Relaxed structures: Fm-3m Na2Se(111) on F-43m InAs(110)

5 cells of Na2Se(111) on 4 of InAs(110), with [1-21] along [1-10]; the film is strained by +4.4% and +2.3% in the plane and −1.8% along its normal. The learned potential PET-MAD placed the film on the substrate, for up to three pairs of terminations. DFT then relaxed up to 6 Å on each side of the interface, with the rest of the substrate held and the rest of the film rigid, and the same atoms of each slab alone.

The interface (44 As, 44 In, 50 Na and 25 Se atoms), relaxed in r2SCAN+rVV10:
163
Lattice="-8.6093 0 0 -4.3047 -12.1754 0 0 0 56" pbc="T T F"
As -10.756 -10.453 7.485
As -6.452 -10.453 7.485
As -6.452 -4.366 7.485
As -2.147 -4.366 7.485
In -8.607 -11.742 8.217
In -4.302 -11.742 8.217
In -8.607 -5.654 8.217
In -4.302 -5.654 8.217
In -10.752 -9.142 9.796
In -6.447 -9.142 9.796
In -6.447 -3.054 9.796
In -2.143 -3.054 9.796
As -8.6 -7.621 9.919
As -4.296 -7.621 9.919
As -8.6 -1.533 9.919
As -4.296 -1.533 9.919
As -10.758 -10.622 12.012
As -6.453 -10.622 12.012
As -6.453 -4.535 12.012
As -2.148 -4.535 12.012
In -8.606 -12.154 12.071
In -4.301 -12.154 12.071
In -8.606 -6.067 12.071
In -4.301 -6.067 12.071
In -10.762 -9.132 14.188
In -6.457 -9.132 14.188
As -8.609 -7.61 14.188
As -4.305 -7.61 14.188
In -6.457 -3.044 14.188
In -2.152 -3.044 14.188
As -8.609 -1.522 14.188
As -4.305 -1.522 14.188
As -10.762 -10.653 16.341
As -6.457 -10.653 16.341
In -8.609 -6.088 16.341
In -4.305 -6.088 16.341
As -6.457 -4.566 16.341
As -2.152 -4.566 16.341
In -4.305 0 16.341
In 0 0 16.341
In -10.762 -9.132 18.493
In -6.457 -9.132 18.493
As -8.609 -7.61 18.493
As -4.305 -7.61 18.493
In -6.457 -3.044 18.493
In -2.152 -3.044 18.493
As -8.609 -1.522 18.493
As -4.305 -1.522 18.493
As -10.762 -10.653 20.645
As -6.457 -10.653 20.645
In -8.609 -6.088 20.645
In -4.305 -6.088 20.645
As -6.457 -4.566 20.645
As -2.152 -4.566 20.645
In -4.305 0 20.645
In 0 0 20.645
In -10.762 -9.132 22.798
In -6.457 -9.132 22.798
As -8.609 -7.61 22.798
As -4.305 -7.61 22.798
In -6.457 -3.044 22.798
In -2.152 -3.044 22.798
As -8.609 -1.522 22.798
As -4.305 -1.522 22.798
In -8.599 -12.152 24.909
As -10.783 -10.674 24.931
As -6.436 -10.654 24.93
In -8.621 -6.05 24.892
As -6.459 -4.558 24.929
In -4.308 -6.097 24.986
As -2.164 -4.539 24.964
In -8.621 -0.051 25.007
As -8.614 -7.645 26.993
As -4.3 -1.594 27.011
In -6.44 -9.154 27.094
In -10.797 -9.127 27.059
In -6.496 -3.037 27.079
As -4.317 -7.592 27.184
In -2.112 -3.078 27.177
As -8.612 -1.463 27.267
In -8.698 -11.843 28.711
In -8.597 -5.685 28.677
In -4.274 -11.74 29.235
As -6.572 -10.521 29.315
In -4.333 -5.904 29.258
As -6.476 -4.39 29.3
As -10.702 -10.329 29.383
As -2.144 -4.434 29.448
Na -1.54 -2.102 31.331
Na -5.936 -9.029 31.576
Na -10.004 -6.645 31.607
Na -9.998 -11.511 31.89
Na -5.834 -4.079 31.96
Se -4.336 -6.663 32.067
Se -4.347 -11.717 32.23
Se -4.303 -1.743 32.469
Se -8.646 -9.034 32.622
Se -8.635 -4.268 32.688
Na -7.141 -11.564 33.322
Na -11.485 -9.089 33.26
Na -7.29 -6.657 33.432
Na -2.809 -4.155 33.37
Na -7.288 -1.825 33.398
Na -4.344 -11.554 35.323
Na -4.333 -6.65 35.344
Na -4.338 -1.766 35.341
Na -8.64 -9.101 35.414
Na -8.646 -4.227 35.472
Se -7.204 -11.529 36.277
Se -11.509 -9.094 36.277
Se -7.204 -6.659 36.277
Se -2.899 -4.224 36.277
Se -7.204 -1.788 36.277
Na -10.069 -11.53 37.203
Na -5.764 -9.095 37.203
Na -10.069 -6.66 37.203
Na -5.764 -4.225 37.203
Na -1.46 -1.79 37.203
Na -7.205 -11.531 39.167
Na -11.51 -9.096 39.167
Na -7.205 -6.661 39.167
Na -2.901 -4.226 39.167
Na -7.205 -1.791 39.167
Se -10.074 -11.529 40.094
Se -5.769 -9.094 40.094
Se -10.074 -6.659 40.094
Se -5.769 -4.224 40.094
Se -1.464 -1.788 40.094
Na -4.33 -11.53 41.02
Na -8.634 -9.095 41.02
Na -4.33 -6.66 41.02
Na -8.634 -4.225 41.02
Na -4.33 -1.79 41.02
Na -10.075 -11.531 42.984
Na -5.77 -9.096 42.984
Na -10.075 -6.661 42.984
Na -5.77 -4.226 42.984
Na -1.466 -1.791 42.984
Se -4.334 -11.529 43.911
Se -8.639 -9.094 43.911
Se -4.334 -6.659 43.911
Se -8.639 -4.224 43.911
Se -4.334 -1.788 43.911
Na -7.205 -11.533 44.839
Na -11.51 -9.098 44.839
Na -7.205 -6.663 44.839
Na -2.901 -4.228 44.839
Na -7.205 -1.793 44.839
Na -4.331 -11.525 46.782
Na -8.636 -9.09 46.782
Na -4.331 -6.655 46.782
Na -8.636 -4.22 46.782
Na -4.331 -1.785 46.782
Se -7.207 -11.53 47.763
Se -11.512 -9.095 47.763
Se -7.207 -6.66 47.763
Se -2.903 -4.225 47.763
Se -7.207 -1.79 47.763
Na -10.075 -11.529 48.552
Na -5.771 -9.094 48.552
Na -10.075 -6.659 48.552
Na -5.771 -4.223 48.552
Na -1.466 -1.788 48.552

The strained slab of Fm-3m Na2Se(111) alone (50 Na and 25 Se atoms), relaxed in r2SCAN+rVV10:
75
Lattice="-8.6093 0 0 -4.3047 -12.1754 0 0 0 30.24" pbc="T T F"
Na -10.067 -11.522 6.673
Na -5.759 -9.088 6.674
Na -10.06 -6.65 6.674
Na -5.758 -4.214 6.676
Na -1.453 -1.781 6.669
Se -4.32 -11.52 7.459
Se -8.624 -9.086 7.458
Se -4.32 -6.651 7.457
Se -8.624 -4.215 7.457
Se -4.319 -1.78 7.454
Na -7.197 -11.521 8.421
Na -11.497 -9.088 8.419
Na -7.187 -6.653 8.417
Na -2.889 -4.218 8.42
Na -7.194 -1.782 8.42
Na -4.341 -11.525 10.367
Na -8.643 -9.084 10.375
Na -4.336 -6.654 10.369
Na -8.64 -4.219 10.371
Na -4.335 -1.779 10.368
Se -7.2 -11.521 11.296
Se -11.505 -9.086 11.296
Se -7.2 -6.651 11.296
Se -2.896 -4.216 11.296
Se -7.2 -1.78 11.296
Na -10.065 -11.522 12.222
Na -5.761 -9.087 12.222
Na -10.065 -6.652 12.222
Na -5.761 -4.217 12.222
Na -1.456 -1.782 12.222
Na -7.202 -11.523 14.186
Na -11.506 -9.088 14.186
Na -7.202 -6.653 14.186
Na -2.897 -4.218 14.186
Na -7.202 -1.783 14.186
Se -10.07 -11.521 15.113
Se -5.765 -9.086 15.113
Se -10.07 -6.651 15.113
Se -5.765 -4.216 15.113
Se -1.461 -1.78 15.113
Na -4.326 -11.522 16.039
Na -8.63 -9.087 16.039
Na -4.326 -6.652 16.039
Na -8.63 -4.217 16.039
Na -4.326 -1.782 16.039
Na -10.071 -11.523 18.003
Na -5.767 -9.088 18.003
Na -10.071 -6.653 18.003
Na -5.767 -4.218 18.003
Na -1.462 -1.783 18.003
Se -4.33 -11.521 18.929
Se -8.635 -9.086 18.929
Se -4.33 -6.651 18.929
Se -8.635 -4.216 18.929
Se -4.33 -1.78 18.929
Na -7.202 -11.525 19.858
Na -11.506 -9.09 19.858
Na -7.202 -6.655 19.858
Na -2.897 -4.22 19.858
Na -7.202 -1.785 19.858
Na -4.327 -11.517 21.8
Na -8.632 -9.082 21.8
Na -4.327 -6.647 21.8
Na -8.632 -4.212 21.8
Na -4.327 -1.777 21.8
Se -7.203 -11.522 22.782
Se -11.508 -9.087 22.782
Se -7.203 -6.652 22.782
Se -2.899 -4.217 22.782
Se -7.203 -1.782 22.782
Na -10.071 -11.521 23.571
Na -5.767 -9.086 23.571
Na -10.071 -6.651 23.571
Na -5.767 -4.215 23.571
Na -1.462 -1.78 23.571
